Relaxed structures: Cmcm BaPdS2(010) on P63/mmc BN(0001)

2 cells of BaPdS2(010) on 14 of BN(0001), with [100] along [5-4-10]; the film is strained by +2.3% and −2.3% in the plane and +0.3% along its normal. The learned potential PET-MAD placed the film on the substrate, for up to three pairs of terminations. DFT then relaxed up to 6 Å on each side of the interface, with the rest of the substrate held and the rest of the film rigid, and the same atoms of each slab alone.

The interface (84 B, 20 Ba, 84 N, 20 Pd and 40 S atoms), relaxed in r2SCAN+rVV10:
248
Lattice="-1.2511 6.5011 0 -11.2603 -2.1671 0 0 0 57.6" pbc="T T F"
N -9.993 -1.444 6.812
B -11.244 -0.722 6.812
B -8.741 -0.722 6.812
B -6.239 -0.722 6.812
N -11.244 0.723 6.812
N -8.742 0.723 6.812
N -6.239 0.723 6.812
N -3.737 0.723 6.812
N -1.235 0.723 6.812
B -9.992 1.445 6.812
B -7.49 1.445 6.812
B -4.988 1.445 6.812
B -2.486 1.445 6.812
N -9.993 2.89 6.812
N -7.49 2.89 6.812
N -4.988 2.89 6.812
N -2.486 2.89 6.812
B -11.244 3.612 6.812
B -8.741 3.612 6.812
B -6.239 3.612 6.812
B -3.737 3.612 6.812
B -1.234 3.612 6.812
N -8.742 5.057 6.812
N -6.239 5.057 6.812
N -3.737 5.057 6.812
N -1.235 5.057 6.812
B -4.988 5.779 6.812
B -2.486 5.779 6.812
B -10.019 -1.454 10.135
N -11.27 -0.732 10.135
N -8.768 -0.731 10.135
N -6.266 -0.732 10.135
B -11.27 0.713 10.135
B -8.768 0.713 10.135
B -6.265 0.713 10.135
B -3.763 0.713 10.135
B -1.261 0.713 10.135
N -10.019 1.436 10.135
N -7.517 1.436 10.135
N -5.014 1.436 10.135
N -2.512 1.436 10.135
B -10.019 2.88 10.135
B -7.516 2.88 10.135
B -5.014 2.88 10.135
B -2.512 2.88 10.135
N -11.27 3.603 10.135
N -8.768 3.603 10.135
N -6.266 3.603 10.135
N -3.763 3.603 10.135
N -1.261 3.603 10.135
B -8.768 5.047 10.135
B -6.265 5.047 10.135
B -3.763 5.047 10.135
B -1.261 5.047 10.135
N -5.014 5.77 10.135
N -2.512 5.77 10.135
N -10.009 -1.445 13.504
N -7.507 -1.445 13.504
B -11.26 -0.722 13.504
B -8.758 -0.722 13.504
B -6.256 -0.722 13.504
B -3.753 -0.722 13.504
N -11.26 0.722 13.504
N -8.758 0.722 13.504
N -6.256 0.722 13.504
N -3.753 0.722 13.504
N -1.251 0.722 13.504
B -10.009 1.445 13.504
B -7.507 1.445 13.504
B -5.005 1.445 13.504
B -2.502 1.445 13.504
N -10.009 2.889 13.504
N -7.507 2.889 13.504
N -5.005 2.889 13.504
N -2.502 2.889 13.504
B -11.26 3.612 13.504
B -8.758 3.612 13.504
B -6.256 3.612 13.504
B -3.753 3.612 13.504
B -1.251 3.612 13.504
N -6.256 5.056 13.504
N -3.753 5.056 13.504
N -1.251 5.056 13.504
B -2.502 5.779 13.504
B -10.009 -1.445 16.739
B -7.507 -1.445 16.739
N -11.26 -0.722 16.739
N -8.758 -0.722 16.739
N -6.256 -0.722 16.739
N -3.753 -0.722 16.739
B -11.26 0.722 16.739
B -8.758 0.722 16.739
B -6.256 0.722 16.739
B -3.753 0.722 16.739
B -1.251 0.722 16.739
N -10.009 1.445 16.739
N -7.507 1.445 16.739
N -5.005 1.445 16.739
N -2.502 1.445 16.739
B -10.009 2.889 16.739
B -7.507 2.889 16.739
B -5.005 2.889 16.739
B -2.502 2.889 16.739
N -11.26 3.612 16.739
N -8.758 3.612 16.739
N -6.256 3.612 16.739
N -3.753 3.612 16.739
N -1.251 3.612 16.739
B -6.256 5.056 16.739
B -3.753 5.056 16.739
B -1.251 5.056 16.739
N -2.502 5.779 16.739
N -10.004 -1.448 20.075
B -11.256 -0.726 20.073
B -8.753 -0.726 20.072
B -6.251 -0.726 20.068
N -11.255 0.719 20.077
N -8.753 0.719 20.073
N -6.251 0.719 20.068
N -3.749 0.719 20.068
N -1.246 0.719 20.07
B -10.004 1.441 20.073
B -7.502 1.442 20.069
B -5 1.441 20.065
B -2.497 1.442 20.069
N -10.004 2.886 20.073
N -7.502 2.886 20.067
N -5 2.886 20.067
N -2.497 2.886 20.068
B -11.255 3.608 20.073
B -8.753 3.608 20.071
B -6.251 3.609 20.066
B -3.748 3.609 20.067
B -1.247 3.609 20.072
N -8.753 5.053 20.068
N -6.251 5.053 20.066
N -3.748 5.053 20.066
N -1.246 5.053 20.071
B -4.999 5.775 20.066
B -2.497 5.775 20.07
B -5.013 2.888 23.347
N -3.764 3.601 23.35
B -10.014 -1.459 23.413
N -11.269 -0.731 23.428
N -8.769 -0.732 23.392
N -6.263 -0.733 23.364
B -11.274 0.714 23.361
B -8.762 0.71 23.392
B -6.271 0.705 23.35
B -3.754 0.707 23.36
B -1.266 0.705 23.411
N -10.019 1.433 23.425
N -7.514 1.434 23.37
N -5.013 1.434 23.382
N -2.512 1.435 23.365
B -10.014 2.887 23.422
B -7.521 2.882 23.399
B -2.514 2.879 23.373
N -11.27 3.6 23.433
N -8.768 3.603 23.383
N -6.264 3.6 23.387
N -1.259 3.601 23.372
B -8.766 5.044 23.408
B -6.265 5.046 23.383
B -3.759 5.046 23.391
B -1.264 5.049 23.407
N -5.013 5.768 23.381
N -2.511 5.768 23.379
Ba -10.735 0.443 26.51
Ba -5.122 1.535 26.527
S -7.584 -0.731 26.878
S -1.956 0.371 26.88
S -8.24 2.686 26.884
S -2.62 3.787 26.879
Pd -9.949 3.96 27.904
Pd -7.134 4.506 27.914
Pd -4.32 5.058 27.91
Pd -1.503 5.596 27.903
S -10.398 -1.251 28.962
S -4.781 -0.166 28.968
S -11.063 2.139 28.965
S -5.422 3.232 28.974
Ba -7.925 0.982 29.544
Ba -2.289 2.076 29.541
Ba -11.359 3.697 31.673
Ba -5.729 4.781 31.673
S -7.616 -0.571 32.272
S -1.986 0.512 32.272
S -8.221 2.547 32.274
S -2.591 3.631 32.274
Pd -9.325 0.718 33.293
Pd -6.511 1.258 33.287
Pd -3.694 1.802 33.293
Pd -0.88 2.342 33.287
S -10.43 -1.112 34.307
S -4.8 -0.028 34.307
S -11.037 2.005 34.306
S -5.407 3.089 34.306
Ba -8.545 4.24 34.907
Ba -2.914 5.323 34.907
Ba -10.733 0.447 37.021
Ba -5.103 1.53 37.021
S -7.595 -0.703 37.622
S -1.965 0.38 37.622
S -8.242 2.68 37.62
S -2.612 3.763 37.62
Pd -9.95 3.969 38.64
Pd -7.136 4.509 38.635
Pd -4.32 5.052 38.64
Pd -1.506 5.592 38.635
S -10.412 -1.245 39.653
S -4.782 -0.162 39.653
S -11.055 2.139 39.654
S -5.425 3.222 39.654
Ba -7.919 0.989 40.255
Ba -2.289 2.073 40.255
Ba -11.359 3.697 42.368
Ba -5.729 4.781 42.368
S -7.616 -0.571 42.967
S -1.986 0.512 42.967
S -8.221 2.547 42.969
S -2.591 3.631 42.969
Pd -9.325 0.718 43.988
Pd -6.511 1.258 43.983
Pd -3.694 1.802 43.988
Pd -0.88 2.342 43.983
S -10.43 -1.112 45.002
S -4.8 -0.028 45.002
S -11.037 2.005 45.001
S -5.407 3.089 45.001
Ba -8.545 4.24 45.602
Ba -2.914 5.323 45.602
Ba -10.728 0.447 47.718
Ba -5.098 1.531 47.718
S -7.595 -0.687 48.311
S -1.964 0.396 48.311
S -8.244 2.674 48.309
S -2.614 3.758 48.309
Pd -9.955 3.974 49.363
Pd -7.135 4.515 49.364
Pd -4.325 5.057 49.363
Pd -1.505 5.599 49.364
S -10.408 -1.24 50.399
S -4.777 -0.157 50.399
S -11.058 2.147 50.4
S -5.428 3.23 50.4
Ba -7.923 0.994 50.776
Ba -2.293 2.077 50.776

The strained slab of Cmcm BaPdS2(010) alone (20 Ba, 20 Pd and 40 S atoms), relaxed in r2SCAN+rVV10:
80
Lattice="-1.2511 6.5011 0 -11.2603 -2.1671 0 0 0 38.4" pbc="T T F"
Ba -10.742 0.451 7.07
Ba -5.112 1.535 7.07
S -7.595 -0.712 7.45
S -1.965 0.372 7.45
S -8.251 2.699 7.45
S -2.621 3.782 7.45
Pd -9.954 3.973 8.479
Pd -7.143 4.514 8.479
Pd -4.324 5.057 8.479
Pd -1.513 5.598 8.479
S -10.412 -1.239 9.523
S -4.782 -0.156 9.523
S -11.064 2.142 9.523
S -5.434 3.225 9.523
Ba -7.925 0.992 10.107
Ba -2.295 2.075 10.107
Ba -11.365 3.7 12.236
Ba -5.735 4.783 12.236
S -7.622 -0.569 12.835
S -1.992 0.515 12.835
S -8.226 2.55 12.837
S -2.596 3.633 12.837
Pd -6.516 1.261 13.85
Pd -0.886 2.344 13.85
Pd -9.33 0.721 13.855
Pd -3.7 1.804 13.855
S -10.435 -1.109 14.869
S -4.805 -0.026 14.869
S -11.043 2.008 14.868
S -5.413 3.091 14.868
Ba -8.55 4.242 15.469
Ba -2.92 5.326 15.469
Ba -10.739 0.449 17.583
Ba -5.109 1.533 17.583
S -7.601 -0.701 18.184
S -1.971 0.383 18.184
S -8.247 2.682 18.182
S -2.617 3.766 18.182
Pd -9.956 3.971 19.203
Pd -7.142 4.511 19.197
Pd -4.326 5.055 19.203
Pd -1.512 5.595 19.197
S -10.417 -1.243 20.216
S -4.787 -0.159 20.216
S -11.061 2.141 20.217
S -5.431 3.225 20.217
Ba -7.925 0.992 20.817
Ba -2.295 2.075 20.817
Ba -11.365 3.7 22.931
Ba -5.735 4.783 22.931
S -7.622 -0.569 23.53
S -1.992 0.515 23.53
S -8.226 2.55 23.532
S -2.596 3.633 23.532
Pd -6.516 1.261 24.545
Pd -0.886 2.344 24.545
Pd -9.33 0.721 24.55
Pd -3.7 1.804 24.55
S -10.435 -1.109 25.565
S -4.805 -0.026 25.565
S -11.043 2.008 25.563
S -5.413 3.091 25.563
Ba -8.55 4.242 26.165
Ba -2.92 5.326 26.165
Ba -10.734 0.45 28.281
Ba -5.104 1.533 28.281
S -7.6 -0.685 28.874
S -1.97 0.399 28.874
S -8.249 2.677 28.871
S -2.619 3.76 28.871
Pd -9.961 3.976 29.926
Pd -7.141 4.518 29.926
Pd -4.33 5.06 29.926
Pd -1.51 5.601 29.926
S -10.413 -1.238 30.962
S -4.783 -0.154 30.962
S -11.064 2.149 30.962
S -5.434 3.233 30.962
Ba -7.929 0.996 31.339
Ba -2.299 2.08 31.339
